Relaxed structures from a DFT study of Au at the coincidence interface of Cu(111) with β-Si3N4(0001)

They can include metastable forms and reference structures, such as a clean host or a free molecule. Learned potentials proposed many of the starting structures, and made any amorphous part.

A periodic cell (AuCu59N32Si24), relaxed in r2SCAN with the first 23 atoms held:
116
Lattice="7.5849 0 0 -3.7924 6.5687 0 0 0 25.8632" pbc="T T T"
N 2.398 0.211 22.353
N 6.218 1.977 22.353
Si 0.215 2.674 22.405
N 0.006 4.386 22.438
N 2.779 4.402 22.353
Si -1.581 5.061 22.405
Si 1.384 5.423 22.405
Si 2.376 1.151 23.797
Si 5.415 1.488 23.797
N 1.024 2.183 23.835
N 3.799 2.197 23.798
Si 3.604 3.951 23.797
N -2.411 4.607 23.835
N 1.406 6.37 23.835
Cu 0.073 2.855 25.473
Cu -1.353 5.094 25.473
Cu 1.299 5.21 25.473
Cu 3.699 0.677 25.832
Cu 5.165 2.87 25.832
Cu 2.532 3.043 25.832
Cu 1.276 0.68 25.851
Cu 6.373 0.77 25.851
Cu 3.747 5.14 25.851
Cu -0.001 4.39 1.666
Cu 5.045 0.001 1.945
Cu 1.258 2.215 1.942
Cu -2.516 4.386 1.944
Cu -0.001 0.011 2.004
Cu -1.224 2.219 1.966
Cu 3.792 2.201 1.98
Cu 2.488 4.418 1.961
Cu -1.27 6.533 1.963
Cu -0.007 1.484 4.021
Cu 2.511 1.47 4.006
Cu 5.054 1.475 4.009
Cu -1.26 3.68 3.975
Cu 1.232 3.675 3.972
Cu 3.777 3.674 4.005
Cu -2.536 5.848 4.021
Cu -0.009 5.834 3.975
Cu 2.507 5.857 4.019
Cu 3.774 0.744 6.053
Cu 1.239 0.751 6.064
Cu 6.302 0.752 6.071
Cu -0.022 2.947 6.067
Cu 2.501 2.944 6.053
Cu 5.042 2.946 6.054
Cu -1.283 5.131 6.062
Cu 1.239 5.129 6.067
Cu 3.771 5.136 6.064
Cu 2.484 0.041 8.124
Cu 5.035 0.036 8.121
Cu 7.552 0.028 8.137
Cu 1.234 2.197 8.104
Cu 3.765 2.214 8.11
Cu 6.283 2.205 8.14
Cu -0.052 4.418 8.104
Cu 2.519 4.414 8.121
Cu 5.013 4.414 8.111
Cu -0.063 5.911 10.145
Cu -0.067 1.461 10.234
Cu 2.529 1.476 10.219
Cu 5.005 1.483 10.223
Cu -1.356 3.699 10.153
Cu 3.808 3.657 10.219
Cu -2.553 5.876 10.217
Cu 2.512 5.894 10.23
Au 1.186 3.696 10.301
Cu 3.798 0.637 12.261
Cu 6.248 0.612 12.264
Cu 1.188 0.867 12.25
Cu 2.539 2.923 12.339
Cu 5.16 2.98 12.263
Cu 3.954 5.123 12.252
N 0.017 4.383 13.502
Si 0.289 2.655 13.626
Si -1.619 5.002 13.621
Si 1.373 5.489 13.62
N 2.434 0.151 13.655
N 6.252 2.041 13.663
N 2.728 4.405 13.667
N 3.801 2.195 14.991
Si 2.425 1.14 15.08
Si 5.401 1.529 15.081
N 1.038 2.174 15.129
Si 3.586 3.917 15.086
N -2.409 4.596 15.127
N 1.408 6.379 15.127
N 0.013 4.384 16.527
N 2.404 0.221 16.557
N 6.21 1.97 16.557
Si 0.209 2.669 16.563
N 2.796 4.396 16.559
Si -1.572 5.069 16.563
Si 1.397 5.415 16.561
Si 2.416 1.166 18.006
Si 5.386 1.51 18.007
N 1.013 2.179 18.018
N 3.801 2.196 17.991
Si 3.604 3.911 18.008
N -2.401 4.618 18.017
N 1.417 6.357 18.017
N 2.394 0.223 19.461
N 6.212 1.964 19.461
Si 0.208 2.671 19.474
N 0.009 4.385 19.473
N 2.796 4.401 19.461
Si -1.575 5.069 19.474
Si 1.393 5.415 19.473
Si 2.41 1.169 20.91
Si 5.383 1.506 20.91
N 1.011 2.185 20.926
N 3.8 2.196 20.931
Si 3.605 3.913 20.911
N -2.401 4.616 20.926
N 1.411 6.356 20.926

A periodic cell (AuCu59N32Si24), relaxed in r2SCAN with the first 23 atoms held:
116
Lattice="7.5849 0 0 -3.7924 6.5687 0 0 0 25.8632" pbc="T T T"
N 2.398 0.211 22.353
N 6.218 1.977 22.353
Si 0.215 2.674 22.405
N 0.006 4.386 22.438
N 2.779 4.402 22.353
Si -1.581 5.061 22.405
Si 1.384 5.423 22.405
Si 2.376 1.151 23.797
Si 5.415 1.488 23.797
N 1.024 2.183 23.835
N 3.799 2.197 23.798
Si 3.604 3.951 23.797
N -2.411 4.607 23.835
N 1.406 6.37 23.835
Cu 0.073 2.855 25.473
Cu -1.353 5.094 25.473
Cu 1.299 5.21 25.473
Cu 3.699 0.677 25.832
Cu 5.165 2.87 25.832
Cu 2.532 3.043 25.832
Cu 1.276 0.68 25.851
Cu 6.373 0.77 25.851
Cu 3.747 5.14 25.851
Cu -0.004 4.377 1.665
Cu 1.255 2.203 1.939
Cu -2.519 4.373 1.945
Cu 1.251 6.556 1.943
Cu 7.582 0 2.004
Cu -1.227 2.207 1.967
Cu 3.789 2.188 1.978
Cu 2.487 4.406 1.961
Cu -1.273 6.518 1.958
Cu 2.505 1.444 3.999
Cu -0.011 1.461 4.02
Cu 5.05 1.451 4.005
Cu 3.773 3.65 4.003
Cu -1.266 3.656 3.979
Cu 1.226 3.651 3.966
Cu -2.539 5.823 4.018
Cu -0.014 5.808 3.969
Cu 2.504 5.834 4.018
Cu 3.764 0.709 6.039
Cu 2.493 2.906 6.041
Cu 1.233 0.715 6.062
Cu 6.297 0.719 6.068
Cu -0.027 2.914 6.067
Cu 5.036 2.912 6.054
Cu -1.286 5.094 6.068
Cu 1.231 5.091 6.059
Cu 3.768 5.099 6.064
Cu 1.224 2.16 8.111
Cu 3.755 2.17 8.095
Cu 6.28 2.166 8.14
Cu 2.499 4.335 8.105
Cu -0.039 4.361 8.126
Cu 5.017 4.369 8.119
Cu -1.315 6.565 8.123
Cu 1.21 6.566 8.088
Cu 3.763 6.556 8.122
Cu -0.033 1.483 10.235
Cu 2.5 1.471 10.202
Cu 4.981 1.472 10.215
Cu -1.306 3.644 10.156
Cu 1.17 3.569 10.163
Cu 3.802 3.579 10.21
Cu -2.517 5.833 10.232
Cu -0.107 5.819 10.15
Au 2.437 5.771 10.304
Cu 3.789 0.655 12.249
Cu 2.448 2.994 12.248
Cu 6.26 0.658 12.322
Cu 1.202 0.888 12.251
Cu 5.147 2.964 12.258
Cu 4.008 5.103 12.282
N 0.014 4.404 13.499
Si 0.295 2.678 13.625
Si -1.621 5.027 13.623
Si 1.37 5.503 13.631
N 2.443 0.174 13.658
N 6.256 2.065 13.68
N 2.719 4.411 13.658
N 3.805 2.21 14.999
Si 2.429 1.159 15.083
Si 5.401 1.545 15.093
N 1.042 2.193 15.129
Si 3.583 3.928 15.081
N -2.412 4.612 15.128
N 1.409 6.394 15.133
N 0.012 4.396 16.527
N 2.404 0.234 16.557
N 6.213 1.981 16.565
Si 0.211 2.681 16.565
N 2.795 4.406 16.558
Si -1.573 5.082 16.563
Si 1.397 5.425 16.566
Si 2.417 1.174 18.008
Si 5.387 1.518 18.011
N 1.015 2.189 18.02
N 3.803 2.204 17.994
Si 3.604 3.92 18.007
N -2.401 4.627 18.017
N 1.417 6.366 18.021
N 2.394 0.228 19.461
N 6.214 1.969 19.465
Si 0.209 2.677 19.475
N 0.009 4.391 19.474
N 2.796 4.406 19.461
Si -1.575 5.075 19.474
Si 1.393 5.42 19.475
Si 2.41 1.172 20.912
Si 5.383 1.508 20.912
N 1.012 2.188 20.927
N 3.8 2.199 20.932
Si 3.605 3.916 20.91
N -2.401 4.619 20.925
N 1.411 6.359 20.927

A periodic cell (AuCu59N32Si24), relaxed in r2SCAN with the first 23 atoms held:
116
Lattice="7.5849 0 0 -3.7924 6.5687 0 0 0 25.8632" pbc="T T T"
N 2.398 0.211 22.353
N 6.218 1.977 22.353
Si 0.215 2.674 22.405
N 0.006 4.386 22.438
N 2.779 4.402 22.353
Si -1.581 5.061 22.405
Si 1.384 5.423 22.405
Si 2.376 1.151 23.797
Si 5.415 1.488 23.797
N 1.024 2.183 23.835
N 3.799 2.197 23.798
Si 3.604 3.951 23.797
N -2.411 4.607 23.835
N 1.406 6.37 23.835
Cu 0.073 2.855 25.473
Cu -1.353 5.094 25.473
Cu 1.299 5.21 25.473
Cu 3.699 0.677 25.832
Cu 5.165 2.87 25.832
Cu 2.532 3.043 25.832
Cu 1.276 0.68 25.851
Cu 6.373 0.77 25.851
Cu 3.747 5.14 25.851
Cu 0.013 4.387 1.664
Cu 1.274 2.211 1.942
Cu -2.502 4.384 1.938
Cu 1.267 6.564 1.942
Cu 0.012 0.007 2.003
Cu -1.207 2.216 1.958
Cu 3.807 2.197 1.977
Cu 2.504 4.415 1.962
Cu -1.256 6.528 1.961
Cu 0.02 1.477 4.015
Cu 2.538 1.462 4
Cu 5.084 1.467 4
Cu -1.231 3.674 3.962
Cu 1.26 3.669 3.966
Cu 3.806 3.67 3.999
Cu -2.51 5.84 4.015
Cu 0.019 5.826 3.969
Cu 2.534 5.85 4.022
Cu 3.816 0.73 6.038
Cu 0.015 2.939 6.05
Cu 2.538 2.939 6.038
Cu 5.086 2.939 6.034
Cu 1.275 0.738 6.058
Cu 6.344 0.74 6.072
Cu -1.241 5.115 6.051
Cu 1.279 5.117 6.066
Cu 3.811 5.126 6.069
Cu 5.088 0.015 8.119
Cu -1.245 2.194 8.126
Cu 1.26 2.21 8.073
Cu 3.836 2.215 8.053
Cu -2.513 4.398 8.108
Cu 0.017 4.392 8.113
Cu 2.56 4.399 8.137
Cu -1.252 6.563 8.09
Cu 0.019 0.012 8.155
Cu -1.236 3.676 10.148
Cu -0.031 1.499 10.25
Au 2.559 1.49 10.229
Cu 5.115 1.473 10.208
Cu 1.252 3.707 10.154
Cu 3.859 3.694 10.209
Cu -2.514 5.809 10.238
Cu 0.052 5.809 10.155
Cu 2.539 5.84 10.241
Cu 5.172 2.991 12.242
Cu 3.849 0.577 12.299
Cu 6.263 0.612 12.263
Cu 1.15 0.856 12.314
Cu 2.433 3.014 12.294
Cu 3.943 5.114 12.264
N -0.006 4.384 13.509
Si 0.267 2.658 13.633
Si -1.64 5.01 13.627
Si 1.346 5.498 13.631
N 2.434 0.154 13.667
N 6.23 2.043 13.664
N 2.701 4.412 13.669
N 3.785 2.201 14.997
Si 2.413 1.146 15.087
Si 5.384 1.534 15.087
N 1.023 2.177 15.134
Si 3.566 3.919 15.087
N -2.43 4.601 15.132
N 1.394 6.385 15.137
N -0.002 4.388 16.53
N 2.392 0.225 16.561
N 6.197 1.975 16.561
Si 0.196 2.673 16.568
N 2.781 4.397 16.563
Si -1.587 5.073 16.565
Si 1.384 5.419 16.569
Si 2.406 1.168 18.009
Si 5.376 1.513 18.011
N 1.003 2.182 18.02
N 3.792 2.198 17.995
Si 3.594 3.913 18.01
N -2.412 4.62 18.02
N 1.408 6.36 18.023
N 2.387 0.224 19.462
N 6.206 1.966 19.463
Si 0.201 2.673 19.476
N 0.002 4.387 19.475
N 2.789 4.403 19.464
Si -1.582 5.071 19.475
Si 1.386 5.417 19.477
Si 2.407 1.17 20.911
Si 5.38 1.507 20.912
N 1.009 2.186 20.926
N 3.796 2.197 20.933
Si 3.603 3.913 20.911
N -2.404 4.617 20.927
N 1.407 6.357 20.928

A periodic cell (AuCu59N32Si24), relaxed in r2SCAN with the first 23 atoms held:
116
Lattice="7.5849 0 0 -3.7924 6.5687 0 0 0 25.8632" pbc="T T T"
N 2.398 0.211 22.353
N 6.218 1.977 22.353
Si 0.215 2.674 22.405
N 0.006 4.386 22.438
N 2.779 4.402 22.353
Si -1.581 5.061 22.405
Si 1.384 5.423 22.405
Si 2.376 1.151 23.797
Si 5.415 1.488 23.797
N 1.024 2.183 23.835
N 3.799 2.197 23.798
Si 3.604 3.951 23.797
N -2.411 4.607 23.835
N 1.406 6.37 23.835
Cu 0.073 2.855 25.473
Cu -1.353 5.094 25.473
Cu 1.299 5.21 25.473
Cu 3.699 0.677 25.832
Cu 5.165 2.87 25.832
Cu 2.532 3.043 25.832
Cu 1.276 0.68 25.851
Cu 6.373 0.77 25.851
Cu 3.747 5.14 25.851
Cu 0.006 4.373 1.663
Cu 1.265 2.198 1.94
Cu -2.511 4.37 1.939
Cu 1.26 6.551 1.938
Cu -1.217 2.203 1.962
Cu 3.798 2.183 1.976
Cu 2.496 4.402 1.961
Cu -1.264 6.513 1.954
Cu -3.788 6.565 2.001
Cu 2.523 1.435 3.997
Cu 5.067 1.441 4.002
Cu 0.005 1.452 4.016
Cu -1.249 3.648 3.966
Cu 1.244 3.643 3.965
Cu 3.791 3.643 3.999
Cu -2.525 5.816 4.01
Cu 0.004 5.801 3.961
Cu 2.519 5.827 4.014
Cu 3.792 0.694 6.04
Cu 2.518 2.898 6.035
Cu 5.059 2.898 6.043
Cu -1.264 5.083 6.045
Cu 1.256 0.701 6.055
Cu 6.322 0.704 6.069
Cu -0.007 2.901 6.051
Cu 1.256 5.083 6.051
Cu 3.79 5.091 6.055
Cu 1.251 2.145 8.084
Cu 6.309 2.145 8.13
Cu 3.784 2.152 8.086
Cu -0.019 4.352 8.09
Cu 2.536 4.355 8.106
Cu 5.046 4.351 8.092
Cu -1.281 6.539 8.11
Cu 1.265 6.538 8.111
Cu 3.786 6.535 8.139
Cu 2.512 1.4 10.138
Cu -1.268 3.619 10.134
Cu 1.214 3.629 10.053
Cu 3.825 3.602 10.148
Cu -0.005 5.791 10.13
Cu -0.021 1.435 10.219
Cu 5.022 1.412 10.196
Cu -2.523 5.782 10.196
Cu 2.509 5.785 10.22
Cu 3.794 0.552 12.233
Cu 6.233 0.578 12.226
Cu 1.147 0.693 12.231
Au 2.35 2.898 12.2
Cu 5.17 2.942 12.225
Cu 3.949 5.058 12.234
N -0.016 4.391 13.534
N 6.261 2.012 13.641
Si 0.273 2.677 13.644
Si -1.652 5.006 13.629
Si 1.319 5.523 13.643
N 2.429 0.145 13.667
N 2.718 4.504 13.707
N 3.791 2.22 14.985
Si 2.424 1.151 15.078
Si 5.391 1.549 15.077
N 1.033 2.184 15.13
Si 3.57 3.939 15.101
N -2.421 4.597 15.14
N 1.367 6.407 15.146
N 0.005 4.394 16.534
N 2.396 0.233 16.557
N 6.204 1.982 16.554
Si 0.203 2.679 16.567
N 2.783 4.414 16.571
Si -1.579 5.08 16.567
Si 1.383 5.432 16.572
Si 2.411 1.174 18.007
Si 5.381 1.522 18.007
N 1.008 2.186 18.02
N 3.795 2.207 17.991
Si 3.597 3.923 18.013
N -2.407 4.627 18.021
N 1.409 6.37 18.026
N 2.392 0.229 19.461
N 6.209 1.972 19.462
Si 0.205 2.677 19.476
N 0.006 4.391 19.476
N 2.792 4.409 19.466
Si -1.578 5.076 19.476
Si 1.389 5.423 19.478
Si 2.409 1.172 20.912
Si 5.382 1.51 20.911
N 1.01 2.187 20.926
N 3.798 2.2 20.932
Si 3.604 3.916 20.912
N -2.402 4.619 20.927
N 1.409 6.361 20.93

A periodic cell (AuCu59N32Si24), relaxed in r2SCAN with the first 23 atoms held:
116
Lattice="7.5849 0 0 -3.7924 6.5687 0 0 0 25.8632" pbc="T T T"
N 2.398 0.211 22.353
N 6.218 1.977 22.353
Si 0.215 2.674 22.405
N 0.006 4.386 22.438
N 2.779 4.402 22.353
Si -1.581 5.061 22.405
Si 1.384 5.423 22.405
Si 2.376 1.151 23.797
Si 5.415 1.488 23.797
N 1.024 2.183 23.835
N 3.799 2.197 23.798
Si 3.604 3.951 23.797
N -2.411 4.607 23.835
N 1.406 6.37 23.835
Cu 0.073 2.855 25.473
Cu -1.353 5.094 25.473
Cu 1.299 5.21 25.473
Cu 3.699 0.677 25.832
Cu 5.165 2.87 25.832
Cu 2.532 3.043 25.832
Cu 1.276 0.68 25.851
Cu 6.373 0.77 25.851
Cu 3.747 5.14 25.851
Cu 0.001 4.385 1.663
Cu 1.26 2.209 1.935
Cu -2.512 4.382 1.939
Cu 1.256 6.564 1.94
Cu 0.002 0.007 2
Cu -1.22 2.215 1.961
Cu 3.794 2.196 1.972
Cu 2.491 4.415 1.954
Cu -1.267 6.525 1.956
Cu 0 1.476 4.011
Cu 2.515 1.458 3.989
Cu 5.059 1.466 3.997
Cu -1.255 3.672 3.968
Cu 1.234 3.666 3.955
Cu 3.783 3.666 3.99
Cu -2.53 5.838 4.012
Cu -0.006 5.823 3.965
Cu 2.513 5.847 4.009
Cu 3.78 0.727 6.031
Cu 2.505 2.928 6.018
Cu 5.048 2.936 6.036
Cu 1.244 5.111 6.046
Cu 3.782 5.119 6.048
Cu 1.251 0.735 6.052
Cu 6.313 0.738 6.051
Cu -0.015 2.937 6.051
Cu -1.273 5.115 6.063
Cu 2.504 0.017 8.126
Cu 5.041 0.01 8.081
Cu 7.574 0.009 8.108
Cu 1.241 2.194 8.082
Cu 3.764 2.198 8.062
Cu 6.293 2.196 8.106
Cu -0.022 4.393 8.12
Cu 2.519 4.368 8.085
Cu 5.027 4.396 8.112
Cu 4.971 1.492 10.118
Cu -1.287 3.682 10.144
Cu 1.217 3.652 10.13
Cu 2.513 5.757 10.086
Cu -0.011 5.853 10.149
Cu -0.025 1.504 10.158
Cu 2.484 1.507 10.159
Cu 3.787 3.63 10.186
Cu -2.523 5.857 10.217
Au 6.169 0.485 12.165
Cu 3.636 0.742 12.198
Cu 1.155 0.902 12.23
Cu 2.405 3.004 12.222
Cu 5.148 2.977 12.239
Cu 3.983 5.059 12.239
N 0.011 4.423 13.495
Si 0.28 2.691 13.634
Si -1.634 5.026 13.618
N 2.395 0.175 13.654
N 6.229 2.131 13.71
N 2.718 4.356 13.672
Si 1.394 5.458 13.671
N 3.794 2.188 15.019
Si 2.408 1.151 15.082
Si 5.394 1.544 15.103
N 1.03 2.195 15.132
Si 3.584 3.902 15.093
N -2.42 4.606 15.127
N 1.417 6.387 15.138
N 0.006 4.395 16.528
N 2.391 0.228 16.557
N 6.207 1.977 16.574
Si 0.203 2.679 16.57
N 2.792 4.396 16.564
Si -1.581 5.077 16.563
Si 1.396 5.419 16.574
Si 2.411 1.17 18.008
Si 5.383 1.514 18.018
N 1.011 2.186 18.021
N 3.798 2.198 18.001
Si 3.601 3.913 18.013
N -2.405 4.62 18.019
N 1.414 6.362 18.026
N 2.39 0.225 19.462
N 6.212 1.967 19.469
Si 0.207 2.674 19.478
N 0.006 4.388 19.476
N 2.794 4.404 19.465
Si -1.578 5.072 19.475
Si 1.39 5.417 19.479
Si 2.409 1.17 20.912
Si 5.381 1.507 20.914
N 1.012 2.186 20.928
N 3.798 2.197 20.934
Si 3.605 3.913 20.913
N -2.402 4.617 20.927
N 1.408 6.358 20.929

A periodic cell (AuCu60N32Si24), relaxed in r2SCAN with the first 23 atoms held:
117
Lattice="7.5849 0 0 -3.7924 6.5687 0 0 0 25.8632" pbc="T T T"
N 2.398 0.211 22.353
N 6.218 1.977 22.353
Si 0.215 2.674 22.405
N 0.006 4.386 22.438
N 2.779 4.402 22.353
Si -1.581 5.061 22.405
Si 1.384 5.423 22.405
Si 2.376 1.151 23.797
Si 5.415 1.488 23.797
N 1.024 2.183 23.835
N 3.799 2.197 23.798
Si 3.604 3.951 23.797
N -2.411 4.607 23.835
N 1.406 6.37 23.835
Cu 0.073 2.855 25.473
Cu -1.353 5.094 25.473
Cu 1.299 5.21 25.473
Cu 3.699 0.677 25.832
Cu 5.165 2.87 25.832
Cu 2.532 3.043 25.832
Cu 1.276 0.68 25.851
Cu 6.373 0.77 25.851
Cu 3.747 5.14 25.851
Cu 0.028 4.386 1.651
Cu -1.188 2.217 1.936
Cu 1.29 2.208 1.921
Cu -2.483 4.383 1.905
Cu 2.514 4.416 1.931
Cu -1.24 6.524 1.929
Cu 1.278 6.565 1.915
Cu 0.026 0.009 1.976
Cu 3.822 2.194 1.953
Cu -1.205 3.676 3.919
Cu 1.285 3.67 3.917
Cu 3.835 3.667 3.936
Cu -2.472 5.843 3.943
Cu 0.045 5.834 3.924
Cu 0.048 1.472 3.974
Cu 2.571 1.458 3.958
Cu 5.109 1.467 3.966
Cu 2.558 5.855 3.953
Cu 3.872 5.15 5.929
Cu 1.329 0.721 5.989
Cu 3.853 0.742 6.024
Cu 6.38 0.727 6.007
Cu 0.053 2.933 5.975
Cu 2.586 2.932 5.955
Cu 5.111 2.938 5.976
Cu -1.197 5.134 5.977
Cu 1.315 5.135 5.966
Cu 2.681 4.462 7.892
Cu 1.337 2.148 7.954
Cu -1.216 2.166 8.008
Cu -2.479 4.439 7.961
Cu 0.072 4.407 7.966
Cu 0.083 0.028 8.083
Cu 2.604 0.016 8.108
Cu 5.13 0.014 8.089
Cu 3.85 2.228 8.067
Cu 1.583 3.68 9.707
Cu -1.307 3.686 9.852
Cu 0.061 1.502 10.116
Cu 3.923 3.694 10.125
Cu 0.101 5.776 10.125
Cu 2.634 1.479 10.172
Cu 5.085 1.462 10.179
Cu -2.432 5.889 10.209
Cu 2.629 5.881 10.172
Au 0.299 3.567 11.663
Cu 3.808 0.597 12.238
Cu 6.255 0.629 12.244
Cu 1.216 0.951 12.226
Cu 2.753 2.993 12.213
Cu 5.249 3.038 12.191
Cu 3.98 5.171 12.231
N 2.395 0.215 13.665
N 6.177 2.015 13.729
N -0.036 4.427 13.739
N 2.716 4.448 13.671
Si -1.7 5.072 13.664
Si 1.365 5.537 13.677
Si 0.163 2.649 13.819
Si 2.409 1.157 15.115
Si 5.337 1.546 15.147
N 3.756 2.228 15.051
Si 3.542 3.947 15.104
N 1.013 2.175 15.209
N -2.461 4.637 15.168
N 1.372 6.402 15.188
N 2.39 0.229 16.583
N 6.178 1.992 16.602
Si 0.176 2.682 16.635
N -0.022 4.392 16.578
N 2.755 4.407 16.586
Si -1.606 5.082 16.594
Si 1.362 5.427 16.605
Si 2.402 1.169 18.032
Si 5.36 1.521 18.045
N 3.778 2.206 18.02
Si 3.576 3.92 18.026
N -2.431 4.628 18.042
N 0.997 2.179 18.057
N 1.391 6.37 18.052
N 2.385 0.222 19.476
N 6.199 1.973 19.485
Si 0.194 2.676 19.504
N -0.007 4.388 19.492
N 2.776 4.405 19.479
Si -1.591 5.071 19.489
Si 1.375 5.419 19.496
Si 2.406 1.17 20.92
Si 5.372 1.509 20.926
N 1.01 2.185 20.937
N 3.792 2.198 20.939
Si 3.598 3.913 20.918
N -2.411 4.616 20.935
N 1.4 6.362 20.939

A slab (AuCu59N32Si24), relaxed in r2SCAN with the first 23 atoms held:
116
Lattice="7.5849 0 0 -3.7924 6.5687 0 0 0 37.65" pbc="T T F"
N 2.398 0.211 15.464
N 6.218 1.977 15.464
Si 0.215 2.674 15.516
N 0.006 4.386 15.549
N 2.779 4.402 15.464
Si -1.581 5.061 15.516
Si 1.384 5.423 15.516
Si 2.376 1.151 16.909
Si 5.415 1.488 16.909
N 1.024 2.183 16.947
N 3.798 2.197 16.91
Si 3.604 3.951 16.909
N -2.411 4.607 16.947
N 1.406 6.37 16.947
Cu 0.073 2.856 18.585
Cu -1.353 5.094 18.585
Cu 1.298 5.21 18.585
Cu 3.698 0.677 18.944
Cu 5.165 2.87 18.944
Cu 2.532 3.043 18.944
Cu 1.276 0.68 18.962
Cu 6.373 0.77 18.962
Cu 3.747 5.14 18.962
N 0.006 4.386 6.497
N 2.367 0.26 6.712
N 6.191 1.925 6.712
N 2.837 4.405 6.712
Si -0.025 2.71 6.967
Si 1.473 5.197 6.967
Si -1.43 5.251 6.967
Si 2.403 1.184 8.116
Si 5.373 1.495 8.116
Si 3.619 3.911 8.116
N 3.798 2.197 8.157
N 1.031 2.269 8.218
N -2.34 4.557 8.218
N 1.327 6.332 8.218
N 2.35 0.248 9.64
N 6.21 1.916 9.641
N 0.006 4.386 9.645
N 2.835 4.425 9.641
Si 0.184 2.659 9.695
Si -1.579 5.095 9.695
Si 1.413 5.404 9.695
Si 2.412 1.17 11.101
Si 5.38 1.509 11.101
N 1.013 2.193 11.132
N 3.798 2.197 11.111
Si 3.603 3.91 11.101
N -2.397 4.611 11.132
N 1.402 6.355 11.132
N 2.387 0.226 12.563
N 6.211 1.96 12.563
Si 0.203 2.672 12.588
N 0.006 4.386 12.589
N 2.797 4.404 12.563
Si -1.577 5.072 12.588
Si 1.392 5.414 12.588
Si 2.409 1.169 14.017
Si 5.383 1.508 14.017
N 1.01 2.185 14.038
N 3.798 2.196 14.043
Si 3.603 3.913 14.017
N -2.403 4.617 14.038
N 1.41 6.357 14.038
Cu 0.005 4.387 20.654
Cu -1.214 2.215 20.939
Cu 1.266 2.21 20.927
Cu -2.511 4.383 20.927
Cu 2.495 4.416 20.94
Cu -1.266 6.528 20.94
Cu 1.259 6.568 20.927
Cu 0.005 0.009 20.982
Cu 3.797 2.198 20.959
Cu 0.002 1.477 23.006
Cu 2.522 1.46 22.988
Cu 5.068 1.471 22.989
Cu -1.25 3.669 22.959
Cu 1.245 3.67 22.956
Cu 3.784 3.669 22.988
Cu -2.526 5.844 23.006
Cu 0 5.832 22.959
Cu 2.52 5.851 23.005
Cu 3.794 0.737 25.036
Cu 2.517 2.931 25.035
Cu 5.055 2.936 25.036
Cu -1.264 5.117 25.047
Cu 1.254 0.742 25.06
Cu 6.32 0.738 25.066
Cu -0.001 2.936 25.052
Cu 1.254 5.121 25.05
Cu 3.791 5.127 25.059
Cu 2.52 0.012 27.097
Cu 5.048 0.011 27.117
Cu 7.576 0.014 27.145
Cu -1.27 2.205 27.107
Cu 1.256 2.205 27.111
Cu 3.784 2.203 27.097
Cu -2.534 4.395 27.106
Cu -0.012 4.394 27.121
Cu 2.52 4.394 27.1
Cu 2.502 1.463 29.139
Cu 5.053 1.472 29.138
Cu 3.781 3.683 29.139
Cu 0 1.514 29.183
Cu -1.267 3.679 29.183
Cu 1.231 3.68 29.175
Cu -2.507 5.837 29.179
Cu -0.02 5.839 29.183
Cu 2.49 5.823 29.184
Cu 3.748 0.789 31.148
Cu 2.537 2.922 31.115
Cu 4.987 2.939 31.148
Cu 1.304 0.725 31.155
Cu 3.826 5.089 31.156
Au 6.32 0.737 31.347
